Relaxed structures from a DFT study of a vacancy of As next to a vacancy of Ga in GaAs (F-43m)

They can include metastable forms, forms that only their symmetry keeps from distorting, and reference structures, such as a clean host or a free molecule. Many lattices were held, and may come from another functional. Learned potentials proposed many of the starting structures, and made any amorphous part.

A supercell with the defect (107 As and 107 Ga atoms), relaxed in r2SCAN:
214
Lattice="0 0 -17.0037 17.0042 0 0 0 -17.0043 0" pbc="T T T"
Ga 11.361 -16.997 -16.995
Ga 8.511 -14.175 -17.001
Ga 16.997 -11.362 -16.995
Ga 5.663 -11.339 -16.994
Ga 2.84 -8.526 -16.988
Ga 8.512 -8.512 -16.994
Ga 14.175 -8.511 -17.001
Ga 5.697 -5.697 -16.981
Ga 11.339 -5.663 -16.994
Ga 8.526 -2.84 -16.988
Ga 2.725 -14.189 -16.88
Ga 14.189 -2.724 -16.881
Ga 3.113 -3.113 -16.663
As 1.264 -15.757 -15.772
As 15.757 -1.264 -15.772
As 7.081 -15.585 -15.584
As 12.792 -15.595 -15.594
As 4.248 -12.751 -15.587
As 9.927 -12.759 -15.585
As 15.595 -12.792 -15.594
As 1.414 -9.929 -15.583
As 7.087 -9.921 -15.585
As 12.759 -9.927 -15.585
As 4.249 -7.089 -15.581
As 9.921 -7.087 -15.585
As 15.584 -7.081 -15.584
As 7.089 -4.249 -15.581
As 12.751 -4.248 -15.587
As 9.929 -1.414 -15.583
As 1.347 -4.254 -15.53
As 4.254 -1.347 -15.529
Ga 0.078 -14.259 -14.259
Ga 14.258 -0.078 -14.259
Ga 2.717 -16.874 -14.197
Ga 5.656 -14.164 -14.163
Ga 11.366 -14.19 -14.189
Ga 14.19 -11.366 -14.189
Ga 2.833 -11.346 -14.159
Ga 8.509 -11.342 -14.171
Ga -0.001 -8.51 -14.173
Ga 5.673 -8.509 -14.161
Ga 11.342 -8.51 -14.171
Ga 8.509 -5.673 -14.161
Ga 14.164 -5.656 -14.163
Ga 11.346 -2.834 -14.159
Ga 16.874 -2.717 -14.198
Ga 8.51 0.001 -14.173
Ga 2.835 -5.685 -14.145
Ga 5.685 -2.835 -14.145
As 4.246 -15.587 -12.754
As 9.926 -15.586 -12.759
As 15.595 -15.595 -12.797
As 1.406 -12.776 -12.777
As 7.088 -12.754 -12.754
As 12.757 -12.757 -12.758
As 9.921 -9.921 -12.753
As 15.586 -9.926 -12.758
As 12.754 -7.088 -12.754
As 15.587 -4.246 -12.755
As 1.406 -1.407 -12.774
As 12.776 -1.406 -12.777
As 4.251 -9.919 -12.75
As 1.409 -7.092 -12.745
As 7.085 -7.085 -12.75
As 9.919 -4.251 -12.75
As 4.247 -4.247 -12.747
As 7.092 -1.409 -12.745
Ga 16.995 -16.995 -11.363
Ga 14.19 -14.19 -11.368
Ga 0.007 -11.354 -11.355
Ga 2.811 -2.812 -11.354
Ga 11.354 -0.006 -11.355
Ga 5.661 -16.993 -11.34
Ga 2.833 -14.16 -11.347
Ga 8.509 -14.171 -11.341
Ga 5.672 -11.337 -11.336
Ga 11.343 -11.343 -11.342
Ga 2.836 -8.506 -11.332
Ga 8.505 -8.505 -11.335
Ga 14.171 -8.509 -11.341
Ga 5.668 -5.668 -11.334
Ga 11.337 -5.672 -11.336
Ga 16.993 -5.661 -11.34
Ga 8.505 -2.836 -11.332
Ga 14.16 -2.833 -11.347
As 1.413 -15.583 -9.93
As 7.086 -15.586 -9.922
As 12.757 -15.585 -9.929
As 9.921 -12.753 -9.921
As 15.585 -12.757 -9.929
As 4.25 -12.75 -9.92
As 1.413 -9.923 -9.924
As 7.085 -9.918 -9.918
As 12.753 -9.921 -9.921
As 4.25 -7.082 -9.916
As 9.918 -7.085 -9.918
As 15.585 -7.086 -9.922
As 12.75 -4.25 -9.92
As 1.416 -4.249 -9.927
As 7.082 -4.25 -9.916
As 4.248 -1.416 -9.927
As 9.923 -1.413 -9.924
As 15.583 -1.413 -9.93
Ga 2.838 -16.988 -8.527
Ga 8.509 -16.995 -8.51
Ga 14.173 -17.002 -8.511
Ga 5.673 -14.162 -8.509
Ga 11.342 -14.171 -8.509
Ga 17.002 -14.173 -8.511
Ga 2.835 -11.332 -8.506
Ga 8.506 -11.336 -8.505
Ga 14.171 -11.342 -8.509
Ga 5.668 -8.501 -8.502
Ga 11.336 -8.506 -8.505
Ga 16.995 -8.51 -8.51
Ga 2.828 -5.662 -8.508
Ga 8.501 -5.668 -8.502
Ga 14.162 -5.673 -8.509
Ga 5.662 -2.828 -8.508
Ga 11.332 -2.835 -8.507
Ga 16.988 -2.838 -8.526
As 4.248 -15.581 -7.089
As 9.922 -15.586 -7.087
As 15.583 -15.583 -7.083
As 7.085 -12.75 -7.085
As 12.754 -12.754 -7.088
As 1.408 -12.744 -7.094
As 4.25 -9.916 -7.084
As 9.918 -9.918 -7.085
As 15.586 -9.922 -7.087
As 1.419 -7.09 -7.091
As 7.082 -7.083 -7.083
As 12.75 -7.085 -7.085
As 4.248 -4.248 -7.083
As 9.916 -4.25 -7.084
As 15.581 -4.248 -7.089
As 1.412 -1.412 -7.12
As 7.09 -1.419 -7.091
As 12.744 -1.408 -7.094
Ga 5.694 -16.982 -5.694
Ga 11.34 -16.994 -5.661
Ga 8.51 -14.163 -5.672
Ga 14.164 -14.164 -5.654
Ga 2.835 -14.143 -5.687
Ga 5.669 -11.334 -5.669
Ga 11.337 -11.338 -5.67
Ga 16.994 -11.34 -5.661
Ga 2.828 -8.507 -5.664
Ga 8.502 -8.502 -5.668
Ga 14.162 -8.51 -5.672
Ga 5.665 -5.666 -5.666
Ga 11.334 -5.669 -5.669
Ga 16.982 -5.694 -5.694
Ga 2.812 -2.812 -5.709
Ga 8.507 -2.828 -5.664
Ga 14.143 -2.835 -5.687
Ga 0.012 -0.012 -5.698
As 1.346 -15.527 -4.258
As 9.92 -12.751 -4.25
As 1.416 -9.925 -4.251
As 1.433 -4.259 -4.259
As 4.259 -1.433 -4.258
As 9.924 -1.417 -4.251
As 15.527 -1.346 -4.258
As 7.089 -15.582 -4.249
As 12.755 -15.589 -4.246
As 15.589 -12.755 -4.245
As 4.248 -12.746 -4.249
As 7.084 -9.917 -4.25
As 12.751 -9.92 -4.25
As 4.249 -7.082 -4.249
As 9.917 -7.084 -4.25
As 15.582 -7.089 -4.249
As 7.082 -4.249 -4.249
As 12.746 -4.248 -4.249
Ga 3.11 -16.662 -3.114
Ga 16.662 -3.11 -3.114
Ga 8.525 -16.989 -2.839
Ga 11.348 -14.161 -2.831
Ga 5.686 -14.144 -2.836
Ga 2.815 -11.349 -2.815
Ga 8.508 -11.333 -2.835
Ga 14.161 -11.349 -2.831
Ga 5.665 -8.508 -2.828
Ga 11.333 -8.508 -2.835
Ga 16.989 -8.526 -2.839
Ga 2.813 -5.709 -2.813
Ga 8.508 -5.665 -2.828
Ga 14.144 -5.686 -2.836
Ga 5.709 -2.813 -2.813
Ga 11.349 -2.815 -2.815
Ga 14.196 -16.88 -2.716
Ga 16.88 -14.196 -2.716
As 9.929 -15.584 -1.414
As 1.411 -12.767 -1.411
As 12.781 -12.781 -1.404
As 7.093 -12.745 -1.409
As 4.25 -9.925 -1.417
As 9.926 -9.926 -1.412
As 15.584 -9.929 -1.414
As 1.413 -7.12 -1.413
As 7.093 -7.093 -1.419
As 12.745 -7.093 -1.409
As 4.261 -4.261 -1.433
As 9.925 -4.251 -1.417
As 7.12 -1.413 -1.413
As 12.767 -1.411 -1.411
As 15.77 -15.771 -1.256
As 4.256 -15.529 -1.35
As 15.528 -4.256 -1.35
Ga 14.262 -14.263 -0.073
Ga 11.358 -11.358 -0.005
Ga 0.014 -5.697 -0.015
Ga 5.697 -0.014 -0.015
